Relaxed structures: Fm-3m TaC(100) on Pm-3m ScPt(110)

3 cells of TaC(100) on 2 of ScPt(110), with [011] along [001]; the film is strained by +4.2% and −1.8% in the plane and −0.2% along its normal. The learned potential PET-MAD placed the film on the substrate, for up to three pairs of terminations. DFT then relaxed up to 6 Å on each side of the interface, with the rest of the substrate held and the rest of the film rigid, and the same atoms of each slab alone.

The interface (18 C, 10 Pt, 10 Sc and 18 Ta atoms), relaxed in r2SCAN+rVV10:
56
Lattice="3.2821 0 0 0 9.2831 0 0 0 35.84" pbc="T T F"
Sc 0.003 4.632 6.52
Sc 0.003 9.274 6.52
Pt 1.641 2.309 6.777
Pt 1.641 6.95 6.777
Pt 1.637 4.631 8.82
Pt 1.637 9.273 8.82
Sc 3.282 2.311 8.866
Sc 3.282 6.952 8.866
Sc 0 0 11.155
Pt 1.641 2.321 11.155
Sc 0 4.641 11.155
Pt 1.641 6.962 11.155
Sc 3.282 2.336 13.313
Pt 1.64 4.686 13.469
Pt 1.64 9.279 13.475
Sc 3.282 6.981 13.588
Pt 1.641 2.349 15.368
Pt 1.641 6.99 15.695
Sc 3.282 0.173 15.91
Sc 3.281 4.521 15.908
C 3.282 0.773 18.134
C 3.282 3.926 18.133
Ta 1.641 2.348 18.195
C 3.282 6.991 18.189
Ta 1.64 5.514 18.376
Ta 1.64 8.469 18.378
Ta 0 0.826 20.419
C 1.641 2.349 20.367
Ta 3.281 3.874 20.418
C 1.641 5.439 20.462
Ta 3.281 6.99 20.506
C 1.641 8.543 20.462
Ta 1.64 2.349 22.616
Ta 1.641 5.444 22.626
Ta 1.64 8.538 22.626
C 3.282 0.808 22.66
C 3.282 3.891 22.659
C 3.282 6.991 22.682
Ta 3.282 0.802 24.864
C 1.641 2.35 24.864
Ta 3.282 3.897 24.864
C 1.641 5.444 24.864
Ta 3.282 6.991 24.864
C 1.641 8.538 24.864
Ta 1.641 2.349 27.029
Ta 1.641 5.443 27.029
Ta 1.641 8.538 27.029
C 0.001 0.802 27.105
C 0.001 3.897 27.105
C 0.001 6.991 27.105
Ta 0.003 0.806 29.156
Ta 0.003 3.9 29.156
Ta 0.003 6.995 29.156
C 1.643 2.352 29.367
C 1.643 5.446 29.367
C 1.643 8.541 29.367

The strained slab of Fm-3m TaC(100) alone (18 C and 18 Ta atoms), relaxed in r2SCAN+rVV10:
36
Lattice="3.2821 0 0 0 9.2831 0 0 0 25.6" pbc="T T F"
C 3.281 0.8 7.207
C 3.281 3.895 7.207
C 3.281 6.989 7.207
Ta 1.64 2.348 7.402
Ta 1.64 5.442 7.402
Ta 1.64 8.536 7.402
Ta 3.281 0.8 9.529
C 1.64 2.347 9.459
Ta 3.281 3.895 9.529
C 1.64 5.442 9.459
Ta 3.281 6.989 9.529
C 1.64 8.536 9.459
C 3.281 0.803 11.712
Ta 1.64 2.35 11.663
C 3.281 3.897 11.712
Ta 1.64 5.444 11.662
C 3.281 6.991 11.712
Ta 1.64 8.538 11.662
Ta 3.281 0.8 13.905
C 1.64 2.348 13.905
Ta 3.281 3.895 13.905
C 1.64 5.442 13.905
Ta 3.281 6.989 13.905
C 1.64 8.536 13.905
C 0 0.8 16.146
Ta 1.64 2.347 16.071
C 0 3.895 16.146
Ta 1.64 5.442 16.071
C 0 6.989 16.146
Ta 1.64 8.536 16.071
Ta 0.002 0.804 18.198
Ta 0.002 3.899 18.198
Ta 0.002 6.993 18.198
C 1.642 2.35 18.409
C 1.642 5.444 18.409
C 1.642 8.539 18.409
